Relaxed structures: amorphous Zn55Ga32In13 oxide

A learned potential made each cell by melting and quenching, and DFT then relaxed it at 0 K.

A cell of the glass, with its volume free (Ga14In6O55Zn25), relaxed in r2SCAN+rVV10:
100
Lattice="10.668 0 0 0 10.668 0 0 0 10.668" pbc="T T T"
Zn 6.768 6.222 0.082
O 9.828 6.299 0.125
Zn 0.147 9.58 0.204
O 7.744 0.39 0.434
O 4.674 0.878 0.422
Ga 4.104 2.714 0.434
O 1.762 8.497 0.44
O 8.563 3.371 0.68
Ga 1.356 4.076 0.857
O 2.252 5.641 0.861
O 0.055 0.757 0.996
Zn 7.767 9.195 1.04
O 2.331 2.477 1.133
Zn 0.66 6.946 1.09
Zn 9.175 5.048 1.499
Zn 8.754 1.571 1.628
Zn 6.692 3.586 1.65
O 9.556 8.929 1.658
O 3.996 7.383 1.802
O 4.576 3.774 1.983
O 6.902 6.575 1.955
Zn 5.709 0.513 2.102
O 0.233 4.381 2.267
Zn 3.651 5.47 2.274
Zn 2.515 8.627 2.294
Ga 5.585 7.69 2.612
O 6.431 9.367 2.647
O 6.876 1.976 2.751
O 2.479 10.398 2.915
O 8.068 4.482 3.013
O 0.868 7.494 2.976
In 0.802 0.833 3.086
Ga 10.061 8.56 3.348
O 9.602 1.57 3.442
Zn 3.689 2.684 3.427
O 4.768 1.026 3.795
Ga 1.131 4.151 3.868
O 1.849 2.457 3.962
O 2.634 5.243 3.982
In 7.587 6.087 4.112
Zn 8.989 3.279 4.164
O 5.745 6.97 4.361
O 8.693 7.846 4.431
Zn 1.942 7.023 4.53
Zn 7.187 9.192 4.513
Ga 6.141 2.158 4.569
O 3.404 8.268 4.554
O 10.558 9.856 4.578
In 3.53 10.316 4.763
O 4.78 3.463 4.935
O 10.47 4.18 5.13
Zn 9.315 0.844 5.356
O 7.831 2.357 5.409
O 5.476 9.491 5.64
Zn 3.664 4.837 5.74
Ga 4.82 7.693 5.846
O 8.105 5.307 6.011
O 0.61 6.733 5.952
O 8.109 10.068 6.08
O 2.978 0.601 6.442
In 9.933 8.741 6.411
O 5.701 1.536 6.535
Zn 0.626 2.888 6.533
Ga 9.925 5.547 6.512
Zn 3.845 2.274 6.556
O 3.499 6.583 6.586
O 10.581 1.175 6.795
O 2.448 3.638 6.807
Ga 6.416 10.543 6.856
Zn 7.126 2.792 7.18
O 6.149 7.413 7.238
O 1.191 8.939 7.245
Ga 1.876 7.251 7.318
Zn 1.44 0.167 7.487
O 5.924 4.343 7.526
Ga 7.099 5.872 7.491
O 9.207 7.128 7.589
O 10.409 4.31 7.793
Zn 1.829 4.348 8.567
O 8.111 2.012 8.677
O 6.564 10.377 8.657
O 1.857 6.283 8.852
Zn 5.962 8.465 8.909
Zn 8.548 0.091 9.163
Ga 5.081 4.358 9.156
O 7.843 5.485 9.185
O 4.13 8.729 9.328
O 9.719 9.254 9.295
O 1.966 0.507 9.361
In 9.135 3.736 9.38
Ga 9.064 7.42 9.444
O 3.459 3.512 9.481
Zn 6.457 1.345 9.949
O 0.568 3.319 10.012
O 5.023 5.998 9.957
Zn 3.551 10.344 10.018
In 3.24 7.101 10.235
O 7.396 8.013 10.17
O 5.904 3.183 10.407
Ga 1.202 1.617 10.528

A cell of the glass, with its volume free (Ga14In6O54Zn24), relaxed in r2SCAN+rVV10:
98
Lattice="10.6183 0 0 0 10.6183 0 0 0 10.6183" pbc="T T T"
Zn 5.803 2.689 0.05
O 2.105 5.545 0.045
O 4.24 9.603 0.03
O 6.958 10.042 0.12
Zn 8.63 9.082 0.279
Zn 8.756 4.007 0.474
O 2.098 8.079 0.545
Zn 3.62 6.648 0.638
Zn 0.478 9.889 0.629
Ga 0.949 2.013 0.695
O 7.58 2.358 0.761
Ga 0.672 6.754 0.768
O 2.049 0.323 0.985
O 4.547 1.659 1.212
O 7.011 5.055 1.156
Ga 8.208 6.506 1.292
O 9.813 5.529 1.361
O 10.116 1.038 1.524
O 10.159 8.348 1.489
Zn 5.874 0.079 1.657
Zn 3.122 9.369 1.72
O 1.719 3.116 2.038
O 4.565 6.658 2.345
Ga 3.421 2.471 2.475
Zn 5.726 5.036 2.579
O 7.562 7.524 2.644
In 8.407 1.71 2.664
O 1.265 6.347 2.77
O 4.757 9.651 2.866
O 7.456 10.569 2.86
In 0.463 4.445 3.079
Zn 5.747 8.083 3.069
O 4.45 3.821 3.255
O 9.333 3.407 3.361
In 0.36 8.207 3.444
Zn 3.027 6.796 3.533
O 2.286 8.814 3.488
O 3.45 1.46 4.006
O 6.874 5.396 4.289
Zn 3.486 10.213 4.282
O 7.065 2.441 4.429
Ga 8.066 7.012 4.374
Zn 7.821 9.858 4.542
O 9.331 8.493 4.591
Ga 8.171 4.05 4.704
O 9.385 5.701 4.718
In 4.926 2.592 4.96
O 6.741 8.182 5.128
O 1.239 4.385 5.189
O 3.751 6.698 5.302
Zn 5.427 5.73 5.525
O 0.967 7.438 5.742
Ga 0.192 5.749 5.898
O 3.408 9.611 6.078
O 8.359 0.084 6.158
Ga 2.737 7.93 6.239
Ga 7.532 1.717 6.323
O 8.388 3.389 6.425
Zn 10.108 8.652 6.423
O 4.797 4.107 6.451
O 5.702 1.367 6.559
Ga 1.907 3.445 6.665
O 3.05 1.989 6.768
Ga 6.849 8.092 7.014
O 0.499 10.141 7.015
O 6.093 6.441 7.278
Zn 4.553 10.501 7.345
O 0.548 2.346 7.396
O 8.654 7.789 7.441
Ga 1.72 0.806 7.463
O 10.337 5.388 7.625
Zn 9.494 0.129 7.857
Zn 4.725 2.72 7.864
O 2.488 4.646 7.981
O 2.811 7.39 8.037
In 4.297 5.776 8.051
O 6.042 9.364 8.072
In 9.52 3.428 8.201
O 8.193 1.567 8.396
O 2.857 10.521 8.626
Zn 1.35 6.096 8.712
Ga 9.05 6.566 8.825
Zn 6.755 0.385 9.027
O 8.243 4.881 9.246
O 5.104 1.391 9.251
Zn 2.795 8.749 9.439
O 4.904 4.093 9.511
O 0.003 7.095 9.64
O 9.786 10.216 9.762
Zn 2.856 3.969 9.931
Zn 6.438 5.445 9.882
O 4.996 6.802 9.879
O 2.306 2.215 9.977
Zn 5.796 8.574 9.976
O 10.196 2.943 10.223
Ga 3.533 0.769 10.277
O 7.888 7.35 10.263
Zn 8.971 1.279 10.41

A cell of the glass, with its volume free (Ga15In5O55Zn25), relaxed in r2SCAN+rVV10:
100
Lattice="10.6643 0 0 0 10.6643 0 0 0 10.6643" pbc="T T T"
O 7.789 3.643 0.047
Zn 0.335 5.697 0.217
O 0.009 0.028 0.326
Zn 6.133 4.74 0.336
O 0.554 7.662 0.329
Ga 7.217 9.282 0.308
O 8.029 0.307 0.414
O 3.287 6.364 0.615
Zn 1.841 0.167 1.129
Zn 2.457 8.062 1.117
O 5.571 9.646 1.116
O 2.372 1.984 1.222
Zn 4.176 2.685 1.401
O 1.183 4.27 1.371
O 7.898 8.049 1.508
O 5.829 1.845 1.565
Zn 9.821 7.847 1.622
Zn 8.575 4.353 1.704
Ga 2.71 5.225 1.994
O 9.766 5.886 2.017
In 9.19 0.574 2.156
O 6.828 5.208 2.185
Ga 5.829 0.263 2.5
O 2.46 9.429 2.483
O 9.206 2.731 2.584
Zn 0.709 2.729 2.698
O 3.912 4.091 2.693
Ga 7.057 6.974 2.762
O 0.409 0.864 2.966
O 2.038 6.471 3.167
O 10.159 9.001 3.171
O 7.491 0.096 3.349
O 5.416 7.008 3.638
Ga 1.078 9.921 3.568
Zn 5.419 4.833 3.667
In 0.123 5.664 3.818
O 4.716 0.41 4.035
Zn 8.029 3.057 4.089
O 0.966 3.782 4.284
Zn 3.498 6.927 4.316
O 7.94 7.32 4.44
O 6.301 3.475 4.732
Ga 9.487 8.278 4.751
O 9.041 4.81 4.853
Ga 3.657 9.991 5.097
Zn 5.039 2.074 5.194
O 1.812 10.296 5.176
Zn 7.448 0.102 5.28
O 3.971 5.237 5.306
O 0.173 7.131 5.305
Zn 2.496 4.018 5.404
Zn 6.05 7.835 5.398
O 4.008 8.249 5.61
O 8.709 1.969 5.715
Zn 10.198 3.389 5.728
O 9.188 9.737 5.806
Ga 8.138 5.74 6.212
O 3.483 2.603 6.315
O 6.284 1.186 6.468
Zn 9.981 0.614 6.63
Zn 2.231 1.076 6.579
O 6.407 6.295 6.625
O 6.8 9.224 6.601
O 0.581 2 6.827
O 0.932 4.62 6.832
Ga 5.016 5.079 6.81
O 3.681 10.531 6.939
Ga 7.386 2.61 7.048
O 8.943 7.147 7.302
O 8.472 4.227 7.369
In 0.318 6.507 7.386
Zn 3.267 8.524 7.536
Ga 8.422 8.992 7.549
O 5.799 3.629 7.633
Zn 5.568 10.407 7.661
Ga 1.078 3.306 8.133
O 4.053 6.037 8.127
O 1.498 8.008 8.07
O 9.834 10.121 8.284
In 4.333 2.456 8.479
Zn 5.692 7.22 8.63
O 8.112 2.002 8.707
O 4.8 8.842 8.695
O 2.35 2.175 8.975
Ga 8.875 3.79 9.198
O 7.768 8.619 9.328
O 5.366 0.911 9.377
O 9.772 5.531 9.39
O 1.757 4.675 9.502
Zn 8.303 6.716 9.454
O 10.537 2.815 9.605
In 0.686 9.232 9.558
Zn 9.463 0.894 9.665
Ga 3.466 5.376 9.718
O 6.562 6.193 9.894
Zn 4.412 10.041 10.22
O 4.455 3.863 10.316
O 2.579 9.606 10.412
Zn 6.824 1.811 10.473
Ga 1.574 3.02 10.586

A cell of the glass, with its volume free (Ga14In6O54Zn24), relaxed in r2SCAN+rVV10:
98
Lattice="10.6477 0 0 0 10.6477 0 0 0 10.6477" pbc="T T T"
O 7.351 6.943 0.012
In 3.467 4.454 0.129
Ga 0.298 6.896 0.083
Ga 7.965 8.73 0.139
O 4.167 6.659 0.235
O 1.384 5.335 0.326
O 5.58 4.155 0.62
O 8.956 10.116 0.833
O 8.842 4.095 0.884
O 1.565 8.143 0.874
O 1.696 0.704 0.955
O 4.87 1.406 1.133
Zn 8.189 5.888 1.549
In 3.498 0.083 1.741
O 9.967 6.655 1.676
In 0.095 10.273 1.724
In 5.289 7.5 1.809
O 6.77 8.993 1.757
O 7.436 2.1 1.86
Ga 5.744 2.812 1.949
O 2.637 3.676 1.884
Zn 7.645 0.246 2.109
Zn 1.096 5.137 2.291
O 10.145 1.468 2.491
Ga 9.011 2.967 2.521
Zn 1.273 2.355 2.613
O 6.852 6.405 2.886
Zn 2.406 7.862 2.907
O 3.963 9.104 2.892
O 3.985 6.48 3.12
O 0.042 3.854 3.235
Zn 3.747 4.568 3.205
O 0.827 9.187 3.341
Zn 10.442 7.488 3.358
O 5.312 3.537 3.556
O 2.415 1.16 3.675
O 1.397 6.39 3.822
In 7.385 8.357 3.794
O 8.045 10.287 3.906
O 8.235 3.644 4.11
Zn 6.721 4.785 4.173
O 8.993 7.332 4.546
Zn 4.409 9.78 4.726
Zn 1.209 10.528 4.743
O 2.763 3.986 4.794
Zn 4.689 6.719 4.889
Ga 3.244 2.188 5.015
Zn 9.873 3.927 5.041
O 4.739 1.017 5.095
O 5.752 8.404 5.153
Zn 8.709 0.482 5.425
Ga 1.828 5.441 5.457
O 6.073 5.676 5.825
O 2.759 9.769 5.805
O 10.527 0.624 5.882
O 0.013 5.59 6.118
O 3.11 6.745 6.089
Ga 9.627 7.155 6.233
Ga 5.615 1.298 6.679
O 2.412 2.032 6.744
Zn 2.023 8.286 6.685
O 7.342 0.757 6.79
O 10.077 3.177 6.799
Zn 6.464 7.465 6.773
O 0.158 8.452 6.763
O 4.987 3.019 6.952
Zn 6.16 4.462 7.329
Zn 2.953 0.231 7.4
O 2.102 4.781 7.416
O 8.247 7.425 7.376
Ga 0.157 1.59 7.487
Ga 3.324 3.364 7.801
Ga 0.284 4.473 7.82
Ga 3.499 6.412 7.923
O 4.756 0.335 8.1
O 5.127 7.482 8.213
O 1.366 0.2 8.484
O 9.51 0.61 8.549
In 10.449 9.431 8.531
Ga 7.707 0.604 8.647
O 4.262 4.952 8.741
O 2.305 7.649 8.678
O 7.183 4.902 8.837
Zn 8.469 6.398 8.991
Zn 5.275 9.287 9.013
O 0.538 2.906 9.108
O 10.214 5.579 9.135
O 7.155 9.609 9.334
O 6.784 1.973 9.391
O 3.33 2.616 9.542
Zn 5.789 6.073 9.709
Zn 4.968 1.524 9.829
Zn 1.709 1.557 9.921
O 9.739 8.092 9.889
Zn 7.322 3.56 10.309
Ga 2.992 8.074 10.359
Zn 10.465 4.075 10.487
O 4.084 9.514 10.583

A cell of the glass, with its volume free (Ga14In6O54Zn24), relaxed in r2SCAN+rVV10:
98
Lattice="10.7008 0 0 0 10.7008 0 0 0 10.7008" pbc="T T T"
Zn 0.557 4.785 0.257
O 7.623 7.48 0.282
Ga 6.897 0.742 0.44
In 6.514 3.866 0.399
Ga 5.94 6.747 0.433
Ga 2.947 7.192 0.385
O 5.157 0.07 0.538
O 2.112 1.139 0.517
O 4.624 8.053 0.525
O 8.246 10.218 0.592
O 3.022 5.492 1.012
O 10.451 6.174 1.11
Zn 0.075 8.014 1.113
Zn 4.007 1.591 1.187
O 1.971 8.398 1.422
O 7.167 2.249 1.452
O 10.68 3.303 1.608
Ga 8.042 8.647 1.719
O 6.129 5.442 1.809
Ga 1.361 2.194 1.928
Zn 2.119 10.261 1.928
Zn 4.818 9.398 2.105
Zn 8.868 2.636 2.416
O 3.037 2.864 2.451
O 9.733 8.952 2.474
O 6.652 9.358 2.699
O 0.852 0.685 2.836
Zn 3.23 4.765 2.781
Zn 10.502 5.113 2.781
O 3.741 0.226 2.894
O 8.761 4.448 2.956
Ga 7.332 5.49 3.25
O 8.069 7.207 3.254
Zn 2.078 7.523 3.31
O 1.482 5.665 3.519
O 3.905 8.203 3.509
O 8.476 1.339 3.776
In 10.027 10.674 3.937
Ga 9.704 7.805 4.128
Zn 3.255 1.783 4.273
O 0.757 8.507 4.321
Ga 6.983 8.913 4.479
O 3.928 5.059 4.603
Zn 4.195 9.832 4.671
O 5.033 2.444 4.945
O 6.823 4.805 4.908
Zn 4.415 6.919 4.875
O 1.682 2.812 4.995
O 8.761 9.224 5.036
In 6.854 1.454 5.073
Zn 1.972 4.687 5.165
O 5.976 10.244 5.307
O 9.636 6.45 5.438
O 6.292 7.458 5.365
O 2.828 0.06 5.655
Ga 5.244 4.165 5.713
O 0.021 0.421 5.878
Zn 7.784 6.149 5.935
Zn 1.812 9.059 5.873
Ga 0.666 2.069 6.342
O 3.491 7.972 6.342
O 7.919 0.99 6.813
O 1.55 5.571 6.828
Zn 9.45 10.039 6.788
Ga 0.073 6.741 6.85
O 4.845 5.614 7.145
O 0.416 8.53 7.142
O 10.143 3.217 7.185
Zn 5.546 7.643 7.168
O 6.124 3.409 7.329
Ga 3.037 0.486 7.424
Zn 3.134 6.484 7.611
O 1.923 1.897 7.747
O 7.376 6.484 7.799
Zn 6.731 10.439 7.818
O 4.757 0.57 8.037
Zn 0.542 4.436 8.188
In 8.538 2.411 8.3
Ga 6.352 5.013 8.318
O 8.537 9.426 8.356
O 10.194 6.137 8.508
O 5.906 8.801 8.579
Zn 5.41 2.219 8.694
Zn 1.231 8.604 8.917
O 2.509 10.049 8.853
In 8.7 7.421 9.157
O 2.509 7.169 9.322
O 7.06 1.217 9.359
O 10.047 1.232 9.391
O 7.72 4.078 9.406
Zn 1.255 1.705 9.57
In 4.406 9.684 9.592
O 1.588 3.838 9.716
Ga 9.364 10.309 9.817
O 5.384 5.468 9.906
O 10.374 8.756 10.086
Zn 3.438 4.288 10.249
O 4.71 2.864 10.442

A cell of the glass, with its volume free (Ga14In6O55Zn25), relaxed in r2SCAN+rVV10:
100
Lattice="10.8372 0 0 0 10.8372 0 0 0 10.8372" pbc="T T T"
Ga 9.885 5.271 0.077
O 1.105 9.724 0.181
In 2.414 2.636 0.287
Ga 7.989 1.638 0.483
O 0.479 1.851 0.6
O 6.466 0.516 0.746
O 2.92 7.627 0.882
Zn 0.913 7.83 0.952
Zn 2.973 9.721 1.031
O 4.827 5.497 1.33
O 3.064 0.889 1.437
In 5.994 3.78 1.372
O 6.278 8.043 1.476
Zn 7.511 9.724 1.524
Ga 7.465 6.661 1.594
In 0.22 0.019 1.721
O 10.404 4.671 1.727
O 8.679 2.218 2.064
Zn 10.533 2.82 2.119
O 2.4 3.546 2.205
In 4.995 0.507 2.413
O 8.99 7.286 2.441
O 9.148 10.362 2.368
Zn 4.594 7.662 2.485
O 7.363 5.079 2.602
O 0.601 8.839 2.692
O 5.861 2.364 2.837
O 3.963 9.512 2.78
Zn 3.233 4.957 3.077
Zn 2.404 1.88 3.206
O 0.492 1.434 3.385
In 9.573 5.543 3.371
O 6.714 10.406 3.408
Zn 8.056 1.049 3.469
Zn 9.586 8.803 3.495
O 3.324 6.739 3.673
Zn 1.671 7.685 3.768
Zn 6.2 5.447 4.126
O 5.924 7.344 4.104
O 0.577 6.148 4.245
O 3.737 1.08 4.308
O 4.475 4.322 4.543
Zn 5.129 2.458 4.644
Ga 6.639 8.98 4.609
Zn 3.529 10.059 4.637
O 8.777 1.918 5.132
O 8.416 8.658 5.074
Zn 10.712 1.797 5.2
Zn 4.202 7.483 5.321
O 9.51 4.839 5.382
O 2.409 8.672 5.402
O 6.719 4.477 5.736
O 5.17 9.336 5.739
O 6.096 1.455 5.957
Ga 8.29 3.608 5.951
Ga 0.09 5.923 5.993
O 1.334 2.288 6.26
Ga 4.932 4.576 6.377
O 10.58 7.691 6.508
O 4.718 6.378 6.771
Ga 1.272 8.736 6.824
Zn 5.151 0.065 6.875
Ga 7.654 1.194 6.879
Ga 8.904 8.594 6.898
O 8.595 10.481 7.138
O 3.752 3.563 7.37
O 1.106 5.25 7.36
Ga 1.881 3.585 7.464
O 0.801 10.383 7.47
Zn 2.061 0.966 7.59
O 8.341 2.777 7.584
O 7.606 7.494 7.843
O 3.726 0.143 8.146
Ga 6.003 6.635 8.083
O 1.986 8.087 8.443
O 6.611 0.421 8.481
O 6.128 4.829 8.503
O 9.641 8.902 8.746
Zn 3.5 9.102 8.938
O 1.577 2.48 8.989
Zn 1.465 6.261 9.046
Zn 7.81 3.969 9.074
Zn 4.449 4.085 9.144
Ga 8.304 10.374 9.053
Zn 0.512 9.597 9.252
O 4.898 7.327 9.471
O 9.727 4.057 9.582
Zn 10.509 2.295 9.654
Zn 8.638 7.565 9.667
In 5.136 0.886 9.865
O 2.878 5.115 9.855
O 9.125 0.906 10.023
O 0.144 6.694 10.439
O 7.685 9.198 10.388
O 4.413 2.718 10.502
Zn 5.866 8.656 10.5
O 4.371 9.866 10.47
O 7.094 3.085 10.632
O 8.162 6.095 10.785
Ga 3.861 6.343 10.814
